Relaxed structures: P312 SrGeTeO6(11-22) on Fm-3m Mg2Si(111)

1 cell of SrGeTeO6(11-22) on 4 of Mg2Si(111), with [11-2-3] along [1-21]; the film is strained by +4.6% and +1.9% in the plane and −2.0% along its normal. The learned potential PET-MAD placed the film on the substrate, for up to three pairs of terminations. DFT then relaxed up to 6 Å on each side of the interface, with the rest of the substrate held and the rest of the film rigid, and the same atoms of each slab alone.

The interface (10 Ge, 56 Mg, 60 O, 28 Si, 10 Sr and 10 Te atoms), relaxed in r2SCAN+rVV10:
174
Lattice="0 7.7426 0 -8.9404 0 0 0 0 56" pbc="T T F"
Mg -4.47 2.584 6.599
Mg 0 2.584 6.599
Mg -6.705 6.455 6.599
Mg -2.235 6.455 6.599
Si -4.47 0.001 7.278
Si 0 0.001 7.278
Si -6.705 3.872 7.278
Si -2.235 3.872 7.278
Mg -6.704 1.291 8.269
Mg -2.234 1.291 8.269
Mg -8.939 5.162 8.269
Mg -4.469 5.162 8.269
Mg -8.939 0.001 10.048
Mg -4.469 0.001 10.048
Mg -6.704 3.872 10.048
Mg -2.234 3.872 10.048
Si -6.705 1.291 10.981
Si -2.235 1.291 10.981
Si -4.47 5.162 10.981
Si 0.001 5.162 10.981
Mg -4.47 2.581 11.877
Mg 0 2.581 11.877
Mg -6.705 6.452 11.877
Mg -2.235 6.452 11.877
Mg -6.705 1.29 13.702
Mg -2.235 1.29 13.702
Mg -4.47 5.162 13.702
Mg 0 5.162 13.702
Si -4.47 2.581 14.614
Si 0 2.581 14.614
Si -6.705 6.452 14.614
Si -2.235 6.452 14.614
Mg -4.47 0 15.527
Mg 0 0 15.527
Mg -6.705 3.871 15.527
Mg -2.235 3.871 15.527
Mg -4.47 2.581 17.352
Mg 0 2.581 17.352
Mg -6.705 6.452 17.352
Mg -2.235 6.452 17.352
Si -4.47 0 18.264
Si 0 0 18.264
Si -6.705 3.871 18.264
Si -2.235 3.871 18.264
Mg -6.705 1.29 19.177
Mg -2.235 1.29 19.177
Mg -4.47 5.162 19.177
Mg 0 5.162 19.177
Mg -4.47 0 21.001
Mg 0 0 21.001
Mg -6.705 3.871 21.001
Mg -2.235 3.871 21.001
Si -6.705 1.29 21.914
Si -2.235 1.29 21.914
Si -4.47 5.162 21.914
Si 0 5.162 21.914
Mg -4.47 2.581 22.826
Mg 0 2.581 22.826
Mg -6.705 6.452 22.826
Mg -2.235 6.452 22.826
Mg -6.705 1.29 24.651
Mg -2.235 1.29 24.651
Mg -4.47 5.162 24.651
Mg 0 5.162 24.651
Si -6.707 6.463 25.531
Si -4.467 2.541 25.607
Si -0.008 2.569 25.583
Si -2.229 6.463 25.551
Mg -6.677 3.888 26.451
Mg -2.279 3.889 26.523
Mg -8.937 7.728 26.466
Mg -4.477 7.69 26.499
Mg -8.894 2.934 28.257
Mg -6.677 6.498 28.276
Mg -2.142 6.494 28.306
Mg -4.473 2.785 28.404
Si -6.701 4.035 29.14
Si -8.77 0.031 29.266
Si -4.306 0.187 29.255
Si -2.266 4.081 29.252
Mg -1.944 1.571 29.754
Mg -6.677 1.584 30.114
Mg -4.715 5.102 30.532
O -4.775 7.06 30.744
Mg -8.683 4.525 30.907
O -1.24 1.416 31.658
Te -1.336 7.202 31.65
O -6.106 1.462 31.943
Ge -5.032 0.154 32.342
O -1.15 4.913 32.276
Sr -2.917 3.012 32.4
O -4.794 4.784 32.452
O -7.607 4.678 32.616
O -3.584 0.53 33.166
O -0.319 7.089 33.338
O -6.133 6.976 33.404
Te -6.111 5.07 33.778
Ge -0.177 5.207 33.806
Sr -7.778 1.437 33.868
O -0.462 3.326 34.277
O -5.977 3.261 34.414
O -3.2 3.112 34.655
O -7.654 5.487 34.947
O -4.858 5.336 35.244
O -1.475 5.39 35.22
Sr -3.197 7.444 35.585
Ge -4.67 3.499 35.764
Te -1.678 3.522 35.757
O -4.85 1.62 36.142
O -1.472 1.625 36.161
O -7.657 1.397 36.361
O -3.186 3.868 36.908
O -0.363 3.622 37.167
O -5.883 3.65 37.205
Te -6.148 1.733 37.552
Ge -0.195 1.735 37.551
Sr -7.652 5.607 37.552
O -0.39 7.603 37.922
O -5.97 7.574 37.954
O -3.198 7.263 38.203
O -7.656 2.054 38.718
O -4.834 1.808 38.977
O -1.413 1.837 39.016
Sr -3.182 3.793 39.362
Ge -4.665 7.664 39.361
Te -1.678 7.662 39.363
O -4.86 5.789 39.733
O -1.5 5.76 39.765
O -7.668 5.45 40.014
O -3.186 0.241 40.529
O -5.883 0.023 40.826
O -0.363 7.737 40.788
Sr -7.652 1.979 41.173
Te -6.148 5.848 41.174
Ge -0.195 5.85 41.172
O -0.39 3.975 41.544
O -5.97 3.947 41.575
O -3.198 3.636 41.825
O -7.656 6.169 42.34
O -4.834 5.923 42.599
O -1.413 5.952 42.637
Sr -3.182 0.166 42.984
Ge -4.665 4.036 42.983
Te -1.678 4.035 42.985
O -1.5 2.133 43.386
O -4.86 2.162 43.355
O -7.668 1.822 43.635
O -3.188 4.377 44.184
O -5.961 4.14 44.391
O -0.376 4.09 44.433
Sr -7.73 6.2 44.679
Te -6.153 2.244 44.809
Ge -0.204 2.221 44.799
O -5.954 0.352 45.221
O -0.438 0.38 45.162
O -3.23 0.21 45.403
O -7.675 2.571 45.98
O -4.898 2.335 46.296
O -1.391 2.345 46.339
Te -1.743 0.434 46.626
Ge -4.665 0.457 46.644
Sr -3.122 4.255 46.773
O -1.55 6.26 46.815
O -4.819 6.294 46.9
O -7.698 5.848 47.021
O -3.224 0.768 47.81
O -0.452 0.317 48.099
O -5.963 0.409 48.08
Te -6.258 6.245 48.217
Ge -0.208 6.172 48.191
Sr -8.049 2.813 48.323
O -0.726 4.594 48.666
O -5.76 4.568 48.772
O -7.729 6.514 49.43

The strained slab of P312 SrGeTeO6(11-22) alone (10 Ge, 60 O, 10 Sr and 10 Te atoms), relaxed in r2SCAN+rVV10:
90
Lattice="0 7.7426 0 -8.9404 0 0 0 0 32" pbc="T T F"
O -3.231 6.961 6.87
O -1.142 1.068 7.429
O -5.188 1.149 7.642
Sr -3.691 3.04 7.959
Te -1.749 7.215 8.054
Ge -4.636 7.325 8.109
O -1.46 5.321 8.189
O -4.898 5.426 8.199
O -7.655 4.991 8.479
O -3.17 7.659 9.251
O -0.358 7.169 9.418
Sr -7.577 1.464 9.489
O -5.971 7.22 9.495
Ge -0.169 5.277 9.637
Te -6.187 5.316 9.668
O -5.834 3.403 9.929
O -0.41 3.401 9.973
O -3.18 3.152 10.289
O -7.672 5.525 10.879
O -4.876 5.348 11.117
O -1.473 5.37 11.06
Ge -4.646 3.501 11.478
Te -1.661 3.488 11.457
Sr -3.203 7.289 11.588
O -4.862 1.627 11.824
O -1.473 1.603 11.88
O -7.643 1.39 12.075
O -3.178 3.837 12.637
O -5.875 3.619 12.935
O -0.355 3.59 12.896
Te -6.14 1.702 13.282
Ge -0.186 1.704 13.28
Sr -7.644 5.575 13.281
O -5.962 7.543 13.684
O -0.382 7.572 13.652
O -3.19 7.232 13.933
O -7.648 2.023 14.448
O -4.826 1.777 14.707
O -1.405 1.806 14.745
Sr -3.174 3.762 15.092
Ge -4.657 7.633 15.091
Te -1.67 7.631 15.093
O -1.492 5.729 15.494
O -4.852 5.758 15.463
O -7.66 5.418 15.743
O -3.178 0.209 16.259
O -0.355 7.706 16.518
O -5.875 7.735 16.556
Sr -7.644 1.948 16.903
Te -6.14 5.817 16.904
Ge -0.186 5.819 16.902
O -5.962 3.916 17.305
O -0.382 3.944 17.274
O -3.19 3.605 17.554
O -7.648 6.138 18.07
O -4.826 5.892 18.329
O -1.405 5.921 18.367
Sr -3.174 0.135 18.714
Ge -4.657 4.005 18.713
Te -1.67 4.004 18.714
O -4.852 2.131 19.084
O -1.492 2.102 19.116
O -7.66 1.791 19.365
O -3.18 4.346 19.914
O -5.953 4.108 20.121
O -0.368 4.058 20.163
Sr -7.722 6.169 20.409
Te -6.145 2.213 20.539
Ge -0.196 2.189 20.529
O -0.43 0.349 20.892
O -5.946 0.321 20.951
O -3.222 0.178 21.133
O -7.667 2.54 21.71
O -4.89 2.304 22.026
O -1.383 2.314 22.069
Ge -4.657 0.426 22.374
Te -1.735 0.403 22.356
Sr -3.114 4.224 22.503
O -1.542 6.229 22.544
O -4.811 6.263 22.63
O -7.69 5.817 22.751
O -3.216 0.737 23.539
O -0.444 0.285 23.829
O -5.955 0.378 23.81
Ge -0.2 6.141 23.92
Te -6.25 6.214 23.947
Sr -8.041 2.782 24.053
O -0.718 4.562 24.396
O -5.752 4.537 24.502
O -7.721 6.483 25.16
